Relaxed crystal structures

TaOCl3 (P42/mnm), relaxed in r2SCAN+rVV10:
{"group": "P4_2/mnm", "cell": {"a": 10.906, "c": 3.794}, "sites": [["Ta", "4f", 0.1264, 0.1264, 0], ["O", "4g", 0.3885, 0.6115, 0], ["Cl", "4g", 0.1066, 0.8934, 0], ["Cl", "8i", 0.1083, 0.3341, 0]]}

TaOF3 (Immm), relaxed in r2SCAN+rVV10:
{"group": "Immm", "cell": {"a": 3.827, "b": 4.043, "c": 8.111}, "sites": [["Ta", "2a", 0, 0, 0], ["O", "2b", 0.5, 0, 0], ["F", "2d", 0, 0.5, 0], ["F", "4i", 0, 0, 0.2323]]}

TaOF3 (I4/m), relaxed in r2SCAN+rVV10:
{"group": "I4/m", "cell": {"a": 11.862, "c": 3.784}, "sites": [["Ta", "8h", 0.0563, 0.2398, 0], ["O", "8h", 0.5512, 0.7175, 0], ["F", "8h", 0.1391, 0.0856, 0], ["F", "8h", 0.1949, 0.3115, 0], ["F", "8h", 0.9691, 0.3687, 0]]}

TaOCl2 (C2/m), relaxed in r2SCAN+rVV10:
{"group": "C2/m", "cell": {"a": 12.976, "b": 3.831, "c": 6.641, "beta": 105.46}, "sites": [["Ta", "4i", -0.0002, 0, 0.2181], ["O", "4i", 0.4986, 0, 0.2303], ["Cl", "4i", 0.1562, 0, 0.0828], ["Cl", "4i", 0.1348, 0, 0.569]]}

TaOCl3 (P63/m), relaxed in r2SCAN+rVV10:
{"group": "P6_3/m", "cell": {"a": 8.962, "c": 3.838}, "sites": [["Ta", "2c", "1/3", "2/3", 0.25], ["O", "2d", "2/3", "1/3", 0.25], ["Cl", "6h", 0.2876, 0.3924, 0.25]]}

TaOCl3 (P21/m), relaxed in r2SCAN+rVV10:
{"group": "P2_1/m", "cell": {"a": 7.346, "b": 3.835, "c": 8.964, "beta": 101.67}, "sites": [["Ta", "2e", 0.6917, 0.25, 0.7806], ["O", "2e", 0.3096, 0.25, 0.217], ["Cl", "2e", 0.7555, 0.25, 0.0413], ["Cl", "2e", 0.9285, 0.25, 0.6526], ["Cl", "2e", 0.394, 0.25, 0.6445]]}

TaOBr3 (P21/m), relaxed in r2SCAN+rVV10:
{"group": "P2_1/m", "cell": {"a": 7.825, "b": 3.841, "c": 9.627, "beta": 101.84}, "sites": [["Ta", "2e", 0.694, 0.25, 0.7805], ["O", "2e", 0.3058, 0.25, 0.2192], ["Br", "2e", 0.7575, 0.25, 0.0385], ["Br", "2e", 0.9301, 0.25, 0.6517], ["Br", "2e", 0.3945, 0.25, 0.6483]]}

TaOBr3 (P21/m), relaxed in r2SCAN:
{"group": "P2_1/m", "cell": {"a": 8.071, "b": 3.849, "c": 10.043, "beta": 101.62}, "sites": [["Ta", "2e", 0.6951, 0.25, 0.779], ["O", "2e", 0.3047, 0.25, 0.2211], ["Br", "2e", 0.7577, 0.25, 0.0262], ["Br", "2e", 0.9237, 0.25, 0.654], ["Br", "2e", 0.403, 0.25, 0.6563]]}

TaOI3 (P21/m), relaxed in r2SCAN+rVV10:
{"group": "P2_1/m", "cell": {"a": 8.513, "b": 3.873, "c": 10.609, "beta": 101.79}, "sites": [["Ta", "2e", 0.6955, 0.25, 0.7804], ["O", "2e", 0.3037, 0.25, 0.2205], ["I", "2e", 0.7566, 0.25, 0.0343], ["I", "2e", 0.932, 0.25, 0.6523], ["I", "2e", 0.396, 0.25, 0.6505]]}

TaOBr3 (P42/mnm), relaxed in r2SCAN+rVV10:
{"group": "P4_2/mnm", "cell": {"a": 11.634, "c": 3.809}, "sites": [["Ta", "4f", 0.1243, 0.1243, 0], ["O", "4g", 0.3882, 0.6118, 0], ["Br", "4g", 0.1072, 0.8928, 0], ["Br", "8i", 0.1069, 0.3325, 0]]}

TaOBr3 (C2/m), relaxed in r2SCAN+rVV10:
{"group": "C2/m", "cell": {"a": 13.383, "b": 3.809, "c": 11.616, "beta": 119.36}, "sites": [["Ta", "4i", 0.1233, 0, 0.1949], ["O", "4i", 0.3892, 0, 0.8243], ["Br", "4i", 0.1074, 0, 0.9539], ["Br", "4i", 0.1061, 0, 0.3937], ["Br", "4i", 0.3308, 0, 0.2928]]}

TaOI3 (C2/m), relaxed in r2SCAN+rVV10:
{"group": "C2/m", "cell": {"a": 14.641, "b": 3.86, "c": 12.673, "beta": 119.96}, "sites": [["Ta", "4i", 0.1227, 0, 0.1943], ["O", "4i", 0.3847, 0, 0.8172], ["I", "4i", 0.1054, 0, 0.955], ["I", "4i", 0.1078, 0, 0.3946], ["I", "4i", 0.3311, 0, 0.2916]]}
